Relaxed structures from a DFT study of CH3NHCH2CH2N(CH3)CH3 adsorbed on Ni/Si-terminated NiSi(111)

They can include metastable forms and reference structures, such as a clean host or a free molecule. Learned potentials proposed many of the starting structures, and made any amorphous part.

A slab (C5H14N2Ni42Si48), relaxed in rev-vdW-DF2 with the first 51 atoms held:
111
Lattice="12.2077 0 0 -3.6401 9.4845 0 0 0 25" pbc="T T F"
Si 10.925 0.632 6
Si 5.643 3.794 6
Si 0.36 6.955 6
Ni 10.224 2.833 6.214
Ni 4.942 5.995 6.214
Ni -0.341 9.156 6.214
Si 5.426 0.475 6.349
Si 0.144 3.637 6.349
Si 7.069 6.798 6.349
Si 1.746 1.488 6.425
Si 8.671 4.65 6.425
Si 3.389 7.811 6.425
Ni 3.874 2.291 6.56
Ni -1.409 5.453 6.56
Ni 5.516 8.614 6.56
Si 8.455 1.331 6.774
Si 3.172 4.492 6.774
Si -2.11 7.654 6.774
Ni 6.365 2.25 7.511
Ni 1.083 5.412 7.511
Ni 8.008 8.573 7.511
Ni -0.119 1.743 7.78
Ni 6.806 4.905 7.78
Ni 1.523 8.066 7.78
Si 9.998 2.662 8.517
Si 4.716 5.824 8.517
Si -0.567 8.985 8.517
Ni 2.372 1.702 8.731
Ni 9.297 4.863 8.731
Ni 4.015 8.025 8.731
Si 6.102 0.357 8.942
Si 4.499 2.505 8.866
Si 0.82 3.518 8.942
Si -0.783 5.667 8.866
Si 7.745 6.68 8.942
Si 6.142 8.828 8.866
Ni 8.229 1.16 9.077
Ni 2.947 4.321 9.077
Ni -2.336 7.483 9.077
Si 0.603 0.2 9.291
Si 7.528 3.361 9.291
Si 2.246 6.522 9.291
Ni 10.721 1.119 10.028
Ni 5.438 4.28 10.028
Ni 0.156 7.441 10.028
Ni 4.236 0.612 10.296
Ni -1.046 3.773 10.296
Ni 5.879 6.934 10.296
Si 2.147 1.531 11.033
Si 9.072 4.692 11.033
Si 3.789 7.854 11.033
Ni 6.727 0.56 11.21
Ni 8.361 6.873 11.225
Ni 1.425 3.741 11.254
Si 8.854 1.377 11.393
Si 3.575 4.514 11.416
Si -1.716 7.677 11.403
Si 5.166 2.364 11.508
Si -0.125 5.552 11.464
Si 6.801 8.693 11.478
Ni 0.377 0.017 11.589
Ni 7.3 3.174 11.567
Ni 2.019 6.343 11.591
Si -0.309 2.229 11.751
Si 6.585 5.388 11.808
Si 1.323 8.558 11.791
Ni -0.787 9.469 12.539
Ni 4.477 6.316 12.555
Ni 9.7 3.117 12.723
Ni 3.273 2.614 12.859
Ni -2.009 5.777 12.858
Ni 4.918 8.96 12.867
Si 6.534 0.35 13.581
Si 1.25 3.418 13.644
Si 8.161 6.607 13.604
Ni 0.451 5.682 13.69
Ni 7.387 8.838 13.688
Ni 5.669 2.555 13.756
Ni -0.488 1.837 13.918
Si 7.754 3.331 13.893
Si 0.948 0.035 13.965
Si 9.512 1.158 14.041
Si 4.166 4.421 14.025
Ni 6.35 5.094 14.015
Si 2.579 6.395 13.957
Si -1.043 7.579 13.964
Ni 1.157 8.203 13.985
Si -1.065 4.097 14.234
Si 4.161 0.91 14.3
Si 5.807 7.292 14.289
N 9.338 0.905 16.094
H 9.251 5.691 16.14
H 6.118 9.44 16.069
H 3.808 9.471 16.24
H 11.252 1.682 16.289
H 8.9 3.368 16.273
N -1.41 4.248 16.321
H -1.301 6.364 16.277
H 7.442 1.731 16.585
C -1.983 5.584 16.638
C 8.004 0.798 16.729
H 0.398 3.19 16.735
H 0.548 4.959 16.658
C 10.288 1.781 16.823
C 9.826 3.238 16.858
C -0.091 4.136 17.003
H -2.104 5.676 17.731
H 8.109 0.577 17.803
H 10.418 1.388 17.846
H 9.602 3.538 17.897
H -0.238 4.197 18.095

A slab (C5H14N2Ni42Si48), relaxed in rev-vdW-DF2 with the first 51 atoms held:
111
Lattice="12.2077 0 0 -3.6401 9.4845 0 0 0 25" pbc="T T F"
Si 10.925 0.632 6
Si 5.643 3.794 6
Si 0.36 6.955 6
Ni 10.224 2.833 6.214
Ni 4.942 5.995 6.214
Ni -0.341 9.156 6.214
Si 5.426 0.475 6.349
Si 0.144 3.637 6.349
Si 7.069 6.798 6.349
Si 1.746 1.488 6.425
Si 8.671 4.65 6.425
Si 3.389 7.811 6.425
Ni 3.874 2.291 6.56
Ni -1.409 5.453 6.56
Ni 5.516 8.614 6.56
Si 8.455 1.331 6.774
Si 3.172 4.492 6.774
Si -2.11 7.654 6.774
Ni 6.365 2.25 7.511
Ni 1.083 5.412 7.511
Ni 8.008 8.573 7.511
Ni -0.119 1.743 7.78
Ni 6.806 4.905 7.78
Ni 1.523 8.066 7.78
Si 9.998 2.662 8.517
Si 4.716 5.824 8.517
Si -0.567 8.985 8.517
Ni 2.372 1.702 8.731
Ni 9.297 4.863 8.731
Ni 4.015 8.025 8.731
Si 6.102 0.357 8.942
Si 4.499 2.505 8.866
Si 0.82 3.518 8.942
Si -0.783 5.667 8.866
Si 7.745 6.68 8.942
Si 6.142 8.828 8.866
Ni 8.229 1.16 9.077
Ni 2.947 4.321 9.077
Ni -2.336 7.483 9.077
Si 0.603 0.2 9.291
Si 7.528 3.361 9.291
Si 2.246 6.522 9.291
Ni 10.721 1.119 10.028
Ni 5.438 4.28 10.028
Ni 0.156 7.441 10.028
Ni 4.236 0.612 10.296
Ni -1.046 3.773 10.296
Ni 5.879 6.934 10.296
Si 2.147 1.531 11.033
Si 9.072 4.692 11.033
Si 3.789 7.854 11.033
Ni 6.724 0.555 11.216
Ni 1.448 3.722 11.219
Ni 8.336 6.882 11.28
Si 8.861 1.361 11.386
Si 3.583 4.526 11.421
Si -1.716 7.665 11.417
Si 6.808 8.71 11.449
Si 5.161 2.368 11.463
Ni 7.297 3.148 11.53
Si -0.118 5.527 11.492
Ni 0.377 0.013 11.594
Ni 2.018 6.336 11.578
Si -0.305 2.235 11.792
Si 1.321 8.549 11.805
Si 6.589 5.363 11.876
Ni 9.787 3.153 12.517
Ni -0.791 9.46 12.537
Ni 4.47 6.311 12.623
Ni 3.286 2.602 12.84
Ni 4.921 8.979 12.808
Ni -2.006 5.775 12.866
Si 6.539 0.297 13.604
Si 1.28 3.484 13.618
Ni 5.729 2.523 13.681
Ni 0.406 5.697 13.723
Si 8.185 6.634 13.652
Ni 7.373 8.855 13.694
Si 7.852 3.232 13.813
Si 2.521 6.352 13.941
Si 0.953 0.048 13.953
Si 9.538 1.274 13.95
Ni -0.468 1.871 13.989
Si 4.212 4.37 13.984
Si -1.072 7.578 14.032
Ni 1.137 8.201 14.009
Ni 6.429 5.104 14.176
Si 5.759 7.372 14.217
Si 4.181 0.922 14.267
Si -1.089 4.065 14.261
H 3.853 7.716 15.655
N 4.836 7.652 16.002
H 8.48 0.281 16.085
H 8.681 3.922 16.263
H 8.799 5.699 16.328
H 4.4 5.646 16.406
H 6.555 2.839 16.489
N 6.835 4.928 16.523
C 5.134 8.918 16.719
C 8.287 4.824 16.754
H 5.101 3.754 16.903
C 4.908 6.479 16.916
H 6.21 8.995 16.92
C 6.189 3.712 17.047
H 7.019 6.95 16.994
C 6.349 6.114 17.252
H 4.566 8.948 17.661
H 8.505 4.761 17.84
H 4.332 6.721 17.825
H 6.415 3.588 18.126
H 6.457 5.941 18.343

A slab (C5H14N2Ni42Si48), relaxed in rev-vdW-DF2 with the first 51 atoms held:
111
Lattice="12.2077 0 0 -3.6401 9.4845 0 0 0 25" pbc="T T F"
Si 10.925 0.632 6
Si 5.643 3.794 6
Si 0.36 6.955 6
Ni 10.224 2.833 6.214
Ni 4.942 5.995 6.214
Ni -0.341 9.156 6.214
Si 5.426 0.475 6.349
Si 0.144 3.637 6.349
Si 7.069 6.798 6.349
Si 1.746 1.488 6.425
Si 8.671 4.65 6.425
Si 3.389 7.811 6.425
Ni 3.874 2.291 6.56
Ni -1.409 5.453 6.56
Ni 5.516 8.614 6.56
Si 8.455 1.331 6.774
Si 3.172 4.492 6.774
Si -2.11 7.654 6.774
Ni 6.365 2.25 7.511
Ni 1.083 5.412 7.511
Ni 8.008 8.573 7.511
Ni -0.119 1.743 7.78
Ni 6.806 4.905 7.78
Ni 1.523 8.066 7.78
Si 9.998 2.662 8.517
Si 4.716 5.824 8.517
Si -0.567 8.985 8.517
Ni 2.372 1.702 8.731
Ni 9.297 4.863 8.731
Ni 4.015 8.025 8.731
Si 6.102 0.357 8.942
Si 4.499 2.505 8.866
Si 0.82 3.518 8.942
Si -0.783 5.667 8.866
Si 7.745 6.68 8.942
Si 6.142 8.828 8.866
Ni 8.229 1.16 9.077
Ni 2.947 4.321 9.077
Ni -2.336 7.483 9.077
Si 0.603 0.2 9.291
Si 7.528 3.361 9.291
Si 2.246 6.522 9.291
Ni 10.721 1.119 10.028
Ni 5.438 4.28 10.028
Ni 0.156 7.441 10.028
Ni 4.236 0.612 10.296
Ni -1.046 3.773 10.296
Ni 5.879 6.934 10.296
Si 2.147 1.531 11.033
Si 9.072 4.692 11.033
Si 3.789 7.854 11.033
Ni 6.734 0.565 11.214
Ni 8.371 6.876 11.202
Ni 1.418 3.726 11.26
Si 8.877 1.368 11.426
Si 3.569 4.507 11.415
Si -1.712 7.682 11.403
Si 5.165 2.371 11.493
Si -0.129 5.55 11.464
Si 6.81 8.682 11.508
Ni -3.269 9.473 11.53
Ni 7.305 3.176 11.578
Ni 2.022 6.338 11.592
Si -0.337 2.21 11.767
Si 6.604 5.388 11.793
Si 1.336 8.563 11.79
Ni 4.5 6.307 12.537
Ni 9.73 3.177 12.625
Ni -0.836 9.435 12.67
Ni 3.27 2.608 12.868
Ni -1.992 5.822 12.9
Ni 4.932 8.934 12.859
Si 6.561 0.323 13.605
Si 1.238 3.42 13.624
Si 8.158 6.648 13.556
Ni 5.701 2.557 13.719
Ni 0.494 5.69 13.689
Si 0.884 0.396 13.768
Ni 7.391 8.892 13.753
Si 7.811 3.256 13.945
Si 9.424 1.24 14.025
Ni -0.637 1.963 13.962
Si 4.21 4.42 14.021
Ni 6.406 5.065 13.995
Si 2.623 6.394 13.952
Si -0.965 7.493 14.043
Ni 1.194 8.193 13.987
Si 4.24 0.924 14.272
Si -1.069 4.168 14.254
Si 5.832 7.264 14.293
H -2.753 8.181 15.577
H 9.321 5.92 15.796
N -1.868 7.727 15.895
H 2.551 0.147 16.358
N -1.145 4.209 16.411
H 0.016 2.442 16.529
H 0.96 3.962 16.518
H -0.133 6.031 16.456
C -2.26 6.448 16.533
H 9.84 2.499 16.577
H 8.941 4.034 16.585
C -1.189 8.647 16.834
C 0.051 3.475 16.901
C 9.851 3.535 16.942
C -1.046 5.607 16.909
H -0.178 8.278 17.054
H 9.316 6.672 17.408
H -1.777 8.736 17.763
H 0.053 3.487 18.005
H 9.877 3.544 18.046
H -0.906 5.569 18.005

A slab (C5H14N2Ni42Si48), relaxed in rev-vdW-DF2 with the first 51 atoms held:
111
Lattice="12.2077 0 0 -3.6401 9.4845 0 0 0 25" pbc="T T F"
Si 10.925 0.632 6
Si 5.643 3.794 6
Si 0.36 6.955 6
Ni 10.224 2.833 6.214
Ni 4.942 5.995 6.214
Ni -0.341 9.156 6.214
Si 5.426 0.475 6.349
Si 0.144 3.637 6.349
Si 7.069 6.798 6.349
Si 1.746 1.488 6.425
Si 8.671 4.65 6.425
Si 3.389 7.811 6.425
Ni 3.874 2.291 6.56
Ni -1.409 5.453 6.56
Ni 5.516 8.614 6.56
Si 8.455 1.331 6.774
Si 3.172 4.492 6.774
Si -2.11 7.654 6.774
Ni 6.365 2.25 7.511
Ni 1.083 5.412 7.511
Ni 8.008 8.573 7.511
Ni -0.119 1.743 7.78
Ni 6.806 4.905 7.78
Ni 1.523 8.066 7.78
Si 9.998 2.662 8.517
Si 4.716 5.824 8.517
Si -0.567 8.985 8.517
Ni 2.372 1.702 8.731
Ni 9.297 4.863 8.731
Ni 4.015 8.025 8.731
Si 6.102 0.357 8.942
Si 4.499 2.505 8.866
Si 0.82 3.518 8.942
Si -0.783 5.667 8.866
Si 7.745 6.68 8.942
Si 6.142 8.828 8.866
Ni 8.229 1.16 9.077
Ni 2.947 4.321 9.077
Ni -2.336 7.483 9.077
Si 0.603 0.2 9.291
Si 7.528 3.361 9.291
Si 2.246 6.522 9.291
Ni 10.721 1.119 10.028
Ni 5.438 4.28 10.028
Ni 0.156 7.441 10.028
Ni 4.236 0.612 10.296
Ni -1.046 3.773 10.296
Ni 5.879 6.934 10.296
Si 2.147 1.531 11.033
Si 9.072 4.692 11.033
Si 3.789 7.854 11.033
Ni 6.73 0.562 11.206
Ni 8.356 6.871 11.235
Ni 1.421 3.737 11.258
Si 8.862 1.376 11.406
Si 3.574 4.502 11.415
Si -1.72 7.677 11.398
Si 5.171 2.357 11.525
Ni 7.303 3.159 11.545
Si -0.126 5.552 11.457
Si 6.807 8.697 11.475
Ni 0.378 0.016 11.593
Ni 2.018 6.341 11.587
Si -0.316 2.226 11.767
Si 6.584 5.379 11.812
Si 1.332 8.559 11.787
Ni 4.466 6.31 12.54
Ni -0.777 9.47 12.528
Ni 9.695 3.101 12.77
Ni 3.282 2.606 12.87
Ni -2.007 5.771 12.862
Ni 4.921 8.968 12.855
Si 6.534 0.345 13.582
Si 1.254 3.414 13.644
Si 8.174 6.592 13.624
Ni 0.453 5.677 13.674
Ni 7.409 8.841 13.703
Ni 5.692 2.557 13.786
Si 7.743 3.467 13.827
Si -1.034 7.582 13.941
Si 0.976 0.057 13.962
Ni -0.477 1.838 13.951
Si 4.149 4.419 14.036
Ni 6.306 5.132 14.037
Si 2.572 6.386 13.956
Ni 1.161 8.198 13.978
Si 9.564 1.118 14.051
Si -1.053 4.102 14.248
Si 5.821 7.304 14.195
Si 4.169 0.903 14.308
H 8.052 1.82 15.915
N 8.913 1.252 16.01
H 4.133 8.955 16.009
H 9.589 6.006 16.162
H 8.834 3.775 16.285
N -1.349 4.311 16.328
H -0.873 6.375 16.312
H 10.912 1.682 16.43
C 4.899 9.441 16.627
H 0.263 2.967 16.72
H 0.697 4.689 16.665
C -1.683 5.723 16.662
H 5.789 8.798 16.671
C 9.926 1.966 16.84
C 9.73 3.482 16.86
C -0.065 3.975 17.003
H 8.146 0.127 17.641
H -1.792 5.821 17.756
H 9.86 1.576 17.867
H 9.568 3.81 17.902
H -0.196 4.049 18.096

A slab (C5H14N2Ni42Si48), relaxed in rev-vdW-DF2 with the first 51 atoms held:
111
Lattice="12.2077 0 0 -3.6401 9.4845 0 0 0 25" pbc="T T F"
Si 10.925 0.632 6
Si 5.643 3.794 6
Si 0.36 6.955 6
Ni 10.224 2.833 6.214
Ni 4.942 5.995 6.214
Ni -0.341 9.156 6.214
Si 5.426 0.475 6.349
Si 0.144 3.637 6.349
Si 7.069 6.798 6.349
Si 1.746 1.488 6.425
Si 8.671 4.65 6.425
Si 3.389 7.811 6.425
Ni 3.874 2.291 6.56
Ni -1.409 5.453 6.56
Ni 5.516 8.614 6.56
Si 8.455 1.331 6.774
Si 3.172 4.492 6.774
Si -2.11 7.654 6.774
Ni 6.365 2.25 7.511
Ni 1.083 5.412 7.511
Ni 8.008 8.573 7.511
Ni -0.119 1.743 7.78
Ni 6.806 4.905 7.78
Ni 1.523 8.066 7.78
Si 9.998 2.662 8.517
Si 4.716 5.824 8.517
Si -0.567 8.985 8.517
Ni 2.372 1.702 8.731
Ni 9.297 4.863 8.731
Ni 4.015 8.025 8.731
Si 6.102 0.357 8.942
Si 4.499 2.505 8.866
Si 0.82 3.518 8.942
Si -0.783 5.667 8.866
Si 7.745 6.68 8.942
Si 6.142 8.828 8.866
Ni 8.229 1.16 9.077
Ni 2.947 4.321 9.077
Ni -2.336 7.483 9.077
Si 0.603 0.2 9.291
Si 7.528 3.361 9.291
Si 2.246 6.522 9.291
Ni 10.721 1.119 10.028
Ni 5.438 4.28 10.028
Ni 0.156 7.441 10.028
Ni 4.236 0.612 10.296
Ni -1.046 3.773 10.296
Ni 5.879 6.934 10.296
Si 2.147 1.531 11.033
Si 9.072 4.692 11.033
Si 3.789 7.854 11.033
Ni 6.728 0.557 11.225
Ni 8.37 6.876 11.215
Ni 1.423 3.731 11.262
Si 8.867 1.349 11.433
Si 3.574 4.503 11.414
Si -1.705 7.672 11.409
Si 5.174 2.366 11.491
Si -0.117 5.548 11.459
Si 6.807 8.687 11.485
Ni 0.377 -0.001 11.569
Ni 7.311 3.169 11.583
Ni 2.022 6.332 11.586
Si -0.314 2.215 11.761
Si 6.605 5.385 11.795
Si 1.331 8.554 11.793
Ni 4.49 6.297 12.536
Ni -0.787 9.461 12.536
Ni 9.752 3.138 12.603
Ni -1.996 5.79 12.847
Ni 3.288 2.61 12.856
Ni 4.928 8.933 12.861
Si 6.56 0.307 13.629
Si 1.264 3.425 13.642
Si 8.182 6.617 13.593
Ni 5.709 2.527 13.724
Ni 0.456 5.676 13.693
Ni 7.369 8.836 13.711
Si 0.943 0.009 13.913
Ni -0.495 1.84 13.942
Si 2.594 6.366 13.94
Si 9.498 1.215 14.044
Si 7.833 3.206 13.958
Si 4.214 4.406 14.027
Ni 6.417 5.03 13.991
Si -1.038 7.565 14.011
Ni 1.165 8.182 13.987
Si 4.194 0.9 14.249
Si -1.089 4.103 14.19
Si 5.83 7.232 14.259
H 8.934 5.329 15.974
N -1.559 4.089 16.136
H 0.065 1.941 16.186
H 10.054 3.244 16.207
H 2.597 2.002 16.401
H -1.769 6.167 16.476
H 0.468 4.47 16.559
C 9.838 5.255 16.591
H 2.36 3.676 16.992
C -0.354 3.901 17.019
C -0.02 2.426 17.194
C 2.4 2.624 17.305
H 1.383 0.133 17.577
H 9.564 5.116 17.647
H 11.342 1.93 17.704
N 1.176 2.225 17.995
H 3.254 2.508 17.987
H -0.57 4.348 18.001
C 1.275 0.837 18.433
H 0.376 0.558 19.002
H 2.152 0.721 19.084
